Relaxed structures: HfTaN

In HfTaN, one Ta atom in 8 was replaced by Zr, Nb or Bi. All runs used one cell of 24 atoms, in which the atoms and the lattice relaxed.

HfTaN (P4/nmm), relaxed in r2SCAN:
{"group": "P4/nmm", "origin": 2, "cell": {"a": 3.306, "c": 7.734}, "sites": [["Hf", "2c", 0.25, 0.25, 0.1467], ["N", "2c", 0.25, 0.25, 0.8647], ["Ta", "2c", 0.25, 0.25, 0.5877]]}

Zr substituting for Ta in HfTaN (P4/nmm), 1 in 8, relaxed in r2SCAN:
{"group": "I4mm", "cell": {"a": 6.603, "c": 15.674}, "sites": [["Hf", "2a", 0, 0, 0.0735], ["Hf", "2a", 0, 0, 0.5731], ["Hf", "4b", 0, 0.5, 0.0721], ["Hf", "8c", 0.2481, 0.2481, 0.9294], ["N", "2a", 0, 0, 0.4341], ["N", "2a", 0, 0, 0.9327], ["N", "4b", 0, 0.5, 0.432], ["N", "8c", 0.2497, 0.2497, 0.5672], ["Ta", "2a", 0, 0, 0.7939], ["Ta", "4b", 0, 0.5, 0.2946], ["Ta", "8c", 0.2447, 0.2447, 0.7036], ["Zr", "2a", 0, 0, 0.2944]]}

Zr substituting for Ta in HfTaN (P4/nmm), 1 in 8, relaxed in PBEsol:
{"group": "I4mm", "cell": {"a": 6.538, "c": 15.702}, "sites": [["Hf", "2a", 0, 0, 0.0718], ["Hf", "2a", 0, 0, 0.5718], ["Hf", "4b", 0, 0.5, 0.0708], ["Hf", "8c", 0.2486, 0.2486, 0.9304], ["N", "2a", 0, 0, 0.4336], ["N", "2a", 0, 0, 0.9323], ["N", "4b", 0, 0.5, 0.4315], ["N", "8c", 0.2498, 0.2498, 0.5679], ["Ta", "2a", 0, 0, 0.7952], ["Ta", "4b", 0, 0.5, 0.2953], ["Ta", "8c", 0.2451, 0.2451, 0.703], ["Zr", "2a", 0, 0, 0.295]]}

Nb substituting for Ta in HfTaN (P4/nmm), 1 in 8, relaxed in r2SCAN:
{"group": "I4mm", "cell": {"a": 6.607, "c": 15.488}, "sites": [["Hf", "2a", 0, 0, 0.0727], ["Hf", "2a", 0, 0, 0.5741], ["Hf", "4b", 0, 0.5, 0.0735], ["Hf", "8c", 0.2489, 0.2489, 0.4267], ["N", "2a", 0, 0, 0.4336], ["N", "2a", 0, 0, 0.932], ["N", "4b", 0, 0.5, 0.4323], ["N", "8c", 0.2499, 0.2499, 0.0675], ["Nb", "2a", 0, 0, 0.293], ["Ta", "2a", 0, 0, 0.7939], ["Ta", "4b", 0, 0.5, 0.2939], ["Ta", "8c", 0.249, 0.249, 0.2061]]}

Nb substituting for Ta in HfTaN (P4/nmm), 1 in 8, relaxed in PBEsol:
{"group": "I4mm", "cell": {"a": 6.544, "c": 15.514}, "sites": [["Hf", "2a", 0, 0, 0.0712], ["Hf", "2a", 0, 0, 0.5723], ["Hf", "4b", 0, 0.5, 0.0718], ["Hf", "8c", 0.2492, 0.2492, 0.4284], ["N", "2a", 0, 0, 0.4325], ["N", "2a", 0, 0, 0.9312], ["N", "4b", 0, 0.5, 0.4315], ["N", "8c", 0.2499, 0.2499, 0.0684], ["Nb", "2a", 0, 0, 0.2941], ["Ta", "2a", 0, 0, 0.7947], ["Ta", "4b", 0, 0.5, 0.2947], ["Ta", "8c", 0.249, 0.249, 0.2053]]}

Bi substituting for Ta in HfTaN (P4/nmm), 1 in 8, relaxed in r2SCAN:
{"group": "I4mm", "cell": {"a": 6.527, "c": 16.049}, "sites": [["Bi", "2a", 0, 0, 0.291], ["Hf", "2a", 0, 0, 0.0775], ["Hf", "2a", 0, 0, 0.5776], ["Hf", "4b", 0, 0.5, 0.0745], ["Hf", "8c", 0.2472, 0.2472, 0.9289], ["N", "2a", 0, 0, 0.4434], ["N", "2a", 0, 0, 0.9364], ["N", "4b", 0, 0.5, 0.4347], ["N", "8c", 0.2497, 0.2497, 0.0636], ["Ta", "2a", 0, 0, 0.7932], ["Ta", "4b", 0, 0.5, 0.295], ["Ta", "8c", 0.2437, 0.2437, 0.7007]]}

Bi substituting for Ta in HfTaN (P4/nmm), 1 in 8, relaxed in PBEsol:
{"group": "I4mm", "cell": {"a": 6.498, "c": 15.934}, "sites": [["Bi", "2a", 0, 0, 0.292], ["Hf", "2a", 0, 0, 0.0723], ["Hf", "2a", 0, 0, 0.5769], ["Hf", "4b", 0, 0.5, 0.0713], ["Hf", "8c", 0.2486, 0.2486, 0.9314], ["N", "2a", 0, 0, 0.4417], ["N", "2a", 0, 0, 0.9328], ["N", "4b", 0, 0.5, 0.4325], ["N", "8c", 0.2494, 0.2494, 0.566], ["Ta", "2a", 0, 0, 0.7944], ["Ta", "4b", 0, 0.5, 0.2956], ["Ta", "8c", 0.2453, 0.2453, 0.7003]]}
